Relaxed structures: Ti3ZnC2

One point defect at a time was put into Ti3ZnC2: C vacancy; Ti vacancy (6-fold site); Zn vacancy. The perfect cell has 48 atoms. Its lattice was held, and the atoms relaxed.

Ti3ZnC2 (P63/mmc), relaxed in PBEsol:
{"group": "P6_3/mmc", "cell": {"a": 3.044, "c": 18.36}, "sites": [["C", "4f", "1/3", "2/3", 0.07], ["Ti", "2a", 0, 0, 0], ["Ti", "4f", "1/3", "2/3", 0.6282], ["Zn", "2b", 0, 0, 0.25]]}

Ti3ZnC2 (P63/mmc), relaxed in r2SCAN+D3(BJ)-ATM:
{"group": "P6_3/mmc", "cell": {"a": 3.055, "c": 18.427}, "sites": [["C", "4f", "1/3", "2/3", 0.5703], ["Ti", "2a", 0, 0, 0], ["Ti", "4f", "1/3", "2/3", 0.1287], ["Zn", "2b", 0, 0, 0.25]]}

A neutral C vacancy in Ti3ZnC2 (P63/mmc), 48-atom cell, relaxed in r2SCAN:
{"group": "P3m1", "cell": {"a": 6.129, "c": 18.513}, "sites": [["C", "1a", 0, 0, 0.9297], ["C", "1c", "2/3", "1/3", 0.0698], ["C", "1c", "2/3", "1/3", 0.4302], ["C", "3d", 0.166, 0.332, 0.431], ["C", "3d", 0.1668, 0.3335, 0.0697], ["C", "3d", 0.5001, 0.0002, 0.5706], ["C", "3d", 0.5002, 0.0004, 0.9292], ["Ti", "1a", 0, 0, 0.1276], ["Ti", "1a", 0, 0, 0.373], ["Ti", "1b", "1/3", "2/3", 0.5007], ["Ti", "1b", "1/3", "2/3", 0.9997], ["Ti", "1c", "2/3", "1/3", 0.6283], ["Ti", "1c", "2/3", "1/3", 0.8708], ["Ti", "3d", 0.0001, 0.5, 0.128], ["Ti", "3d", 0.0027, 0.5014, 0.3715], ["Ti", "3d", 0.1663, 0.3325, 0.8715], ["Ti", "3d", 0.1713, 0.3427, 0.6307], ["Ti", "3d", 0.3336, 0.1668, 0.9996], ["Ti", "3d", 0.3442, 0.1721, 0.4987], ["Zn", "1b", "1/3", "2/3", 0.2499], ["Zn", "1b", "1/3", "2/3", 0.7506], ["Zn", "3d", 0.3268, 0.1634, 0.7493], ["Zn", "3d", 0.3312, 0.1656, 0.2499]]}

A neutral C vacancy in Ti3ZnC2 (P63/mmc), 48-atom cell, relaxed in PBEsol:
{"group": "P3m1", "cell": {"a": 6.087, "c": 18.36}, "sites": [["C", "1a", 0, 0, 0.93], ["C", "1c", "2/3", "1/3", 0.0697], ["C", "1c", "2/3", "1/3", 0.4302], ["C", "3d", 0.166, 0.332, 0.4311], ["C", "3d", 0.1668, 0.3335, 0.0696], ["C", "3d", 0.5001, 0.0002, 0.5704], ["C", "3d", 0.5002, 0.0003, 0.9294], ["Ti", "1a", 0, 0, 0.1276], ["Ti", "1a", 0, 0, 0.3729], ["Ti", "1b", "1/3", "2/3", 0.5007], ["Ti", "1b", "1/3", "2/3", 0.9997], ["Ti", "1c", "2/3", "1/3", 0.6285], ["Ti", "1c", "2/3", "1/3", 0.8708], ["Ti", "3d", 0.0001, 0.5, 0.1279], ["Ti", "3d", 0.0026, 0.5013, 0.3715], ["Ti", "3d", 0.1662, 0.3325, 0.8716], ["Ti", "3d", 0.1708, 0.3416, 0.6305], ["Ti", "3d", 0.3337, 0.1668, 0.9996], ["Ti", "3d", 0.3437, 0.1719, 0.4988], ["Zn", "1b", "1/3", "2/3", 0.25], ["Zn", "1b", "1/3", "2/3", 0.7506], ["Zn", "3d", 0.3267, 0.1633, 0.7493], ["Zn", "3d", 0.3312, 0.1656, 0.2499]]}

A neutral C vacancy in Ti3ZnC2 (P63/mmc), 48-atom cell, relaxed in r2SCAN+D3(BJ)-ATM:
{"group": "P3m1", "cell": {"a": 6.11, "c": 18.427}, "sites": [["C", "1a", 0, 0, 0.9296], ["C", "1c", "2/3", "1/3", 0.0699], ["C", "1c", "2/3", "1/3", 0.4301], ["C", "3d", 0.166, 0.332, 0.4309], ["C", "3d", 0.1668, 0.3335, 0.0698], ["C", "3d", 0.5001, 0.0002, 0.5708], ["C", "3d", 0.5002, 0.0004, 0.929], ["Ti", "1a", 0, 0, 0.1281], ["Ti", "1a", 0, 0, 0.3726], ["Ti", "1b", "1/3", "2/3", 0.5008], ["Ti", "1b", "1/3", "2/3", 0.9996], ["Ti", "1c", "2/3", "1/3", 0.6289], ["Ti", "1c", "2/3", "1/3", 0.8702], ["Ti", "3d", 0.0001, 0.5, 0.1284], ["Ti", "3d", 0.0026, 0.5013, 0.3712], ["Ti", "3d", 0.1662, 0.3325, 0.871], ["Ti", "3d", 0.171, 0.3419, 0.6311], ["Ti", "3d", 0.3336, 0.1668, 0.9996], ["Ti", "3d", 0.3438, 0.1719, 0.4989], ["Zn", "1b", "1/3", "2/3", 0.2498], ["Zn", "1b", "1/3", "2/3", 0.7506], ["Zn", "3d", 0.3264, 0.1632, 0.7493], ["Zn", "3d", 0.3315, 0.1658, 0.25]]}

A neutral Ti vacancy (6-fold site) in Ti3ZnC2 (P63/mmc), 48-atom cell, relaxed in r2SCAN:
{"group": "P-3m1", "cell": {"a": 6.129, "c": 18.513}, "sites": [["C", "2d", "1/3", "2/3", 0.0677], ["C", "2d", "1/3", "2/3", 0.4306], ["C", "6i", 0.167, 0.3339, 0.5703], ["C", "6i", 0.1735, 0.347, 0.926], ["Ti", "1b", 0, 0, 0.5], ["Ti", "2d", "1/3", "2/3", 0.6295], ["Ti", "2d", "1/3", "2/3", 0.8678], ["Ti", "3e", 0, 0.5, 0], ["Ti", "3f", 0, 0.5, 0.5], ["Ti", "6i", 0.1632, 0.3264, 0.1245], ["Ti", "6i", 0.1668, 0.3337, 0.3719], ["Zn", "2c", 0, 0, 0.2492], ["Zn", "6i", 0.0192, 0.5096, 0.2511]]}

A neutral Ti vacancy (6-fold site) in Ti3ZnC2 (P63/mmc), 48-atom cell, relaxed in PBEsol:
{"group": "P-3m1", "cell": {"a": 6.087, "c": 18.36}, "sites": [["C", "2d", "1/3", "2/3", 0.0678], ["C", "2d", "1/3", "2/3", 0.4305], ["C", "6i", 0.167, 0.3339, 0.5702], ["C", "6i", 0.173, 0.3459, 0.9267], ["Ti", "1b", 0, 0, 0.5], ["Ti", "2d", "1/3", "2/3", 0.6292], ["Ti", "2d", "1/3", "2/3", 0.8681], ["Ti", "3e", 0, 0.5, 0], ["Ti", "3f", 0, 0.5, 0.5], ["Ti", "6i", 0.1633, 0.3267, 0.1246], ["Ti", "6i", 0.1667, 0.3333, 0.372], ["Zn", "2c", 0, 0, 0.2491], ["Zn", "6i", 0.018, 0.509, 0.2508]]}

A neutral Ti vacancy (6-fold site) in Ti3ZnC2 (P63/mmc), 48-atom cell, relaxed in r2SCAN+D3(BJ)-ATM:
{"group": "P-3m1", "cell": {"a": 6.11, "c": 18.427}, "sites": [["C", "2d", "1/3", "2/3", 0.0678], ["C", "2d", "1/3", "2/3", 0.4305], ["C", "6i", 0.167, 0.3339, 0.5705], ["C", "6i", 0.1734, 0.3468, 0.926], ["Ti", "1b", 0, 0, 0.5], ["Ti", "2d", "1/3", "2/3", 0.63], ["Ti", "2d", "1/3", "2/3", 0.8674], ["Ti", "3e", 0, 0.5, 0], ["Ti", "3f", 0, 0.5, 0.5], ["Ti", "6i", 0.1632, 0.3264, 0.1249], ["Ti", "6i", 0.1668, 0.3336, 0.3715], ["Zn", "2c", 0, 0, 0.2492], ["Zn", "6i", 0.0191, 0.5096, 0.251]]}

A neutral Zn vacancy in Ti3ZnC2 (P63/mmc), 48-atom cell, relaxed in r2SCAN:
{"group": "P-6m2", "cell": {"a": 6.129, "c": 18.513}, "sites": [["C", "2h", "1/3", "2/3", 0.1784], ["C", "2i", "2/3", "1/3", 0.3182], ["C", "6n", 0.1666, 0.3332, 0.3183], ["C", "6n", 0.3322, 0.1661, 0.1769], ["Ti", "2g", 0, 0, 0.2475], ["Ti", "2h", "1/3", "2/3", 0.3764], ["Ti", "2i", "2/3", "1/3", 0.1187], ["Ti", "6n", 0.1695, 0.339, 0.1199], ["Ti", "6n", 0.3331, 0.1666, 0.3764], ["Ti", "6n", 0.5006, 0.0011, 0.2482], ["Zn", "1b", 0, 0, 0.5], ["Zn", "3j", 0, 0.5, 0], ["Zn", "3k", 0, 0.5, 0.5]]}

A neutral Zn vacancy in Ti3ZnC2 (P63/mmc), 48-atom cell, relaxed in PBEsol:
{"group": "P-6m2", "cell": {"a": 6.087, "c": 18.36}, "sites": [["C", "2h", "1/3", "2/3", 0.1786], ["C", "2i", "2/3", "1/3", 0.3182], ["C", "6n", 0.1666, 0.3333, 0.3182], ["C", "6n", 0.3321, 0.166, 0.1773], ["Ti", "2g", 0, 0, 0.2477], ["Ti", "2h", "1/3", "2/3", 0.3765], ["Ti", "2i", "2/3", "1/3", 0.1193], ["Ti", "6n", 0.169, 0.338, 0.1198], ["Ti", "6n", 0.3332, 0.1666, 0.3765], ["Ti", "6n", 0.5004, 0.0008, 0.2483], ["Zn", "1b", 0, 0, 0.5], ["Zn", "3j", 0.5019, 0.0039, 0], ["Zn", "3k", 0.5, 0, 0.5]]}

A neutral Zn vacancy in Ti3ZnC2 (P63/mmc), 48-atom cell, relaxed in r2SCAN+D3(BJ)-ATM:
{"group": "P-6m2", "cell": {"a": 6.11, "c": 18.427}, "sites": [["C", "2h", "1/3", "2/3", 0.178], ["C", "2i", "2/3", "1/3", 0.3183], ["C", "6n", 0.1666, 0.3332, 0.3183], ["C", "6n", 0.3321, 0.1661, 0.1766], ["Ti", "2g", 0, 0, 0.2474], ["Ti", "2h", "1/3", "2/3", 0.3768], ["Ti", "2i", "2/3", "1/3", 0.1182], ["Ti", "6n", 0.1693, 0.3385, 0.1192], ["Ti", "6n", 0.3332, 0.1666, 0.3768], ["Ti", "6n", 0.5005, 0.001, 0.2481], ["Zn", "1b", 0, 0, 0.5], ["Zn", "3j", 0.5001, 0.0003, 0], ["Zn", "3k", 0.5, 0, 0.5]]}
